Relaxed crystal structures

MnNi5As (P4/mmm), relaxed in r2SCAN:
{"group": "P4/mmm", "cell": {"a": 3.602, "c": 6.491}, "sites": [["Mn", "1a", 0, 0, 0], ["Ni", "1c", 0.5, 0.5, 0], ["Ni", "4i", 0, 0.5, 0.2728], ["As", "1d", 0.5, 0.5, 0.5]]}

Tl2Cr3Te6 (C2/m), relaxed in r2SCAN:
{"group": "C2/m", "cell": {"a": 6.965, "b": 12.085, "c": 8.25, "beta": 106.61}, "sites": [["Tl", "4g", 0, 0.1647, 0], ["Cr", "2c", 0, 0, 0.5], ["Cr", "4h", 0, 0.3303, 0.5], ["Te", "4i", 0.2713, 0, 0.3146], ["Te", "8j", 0.2306, 0.1663, 0.6883]]}
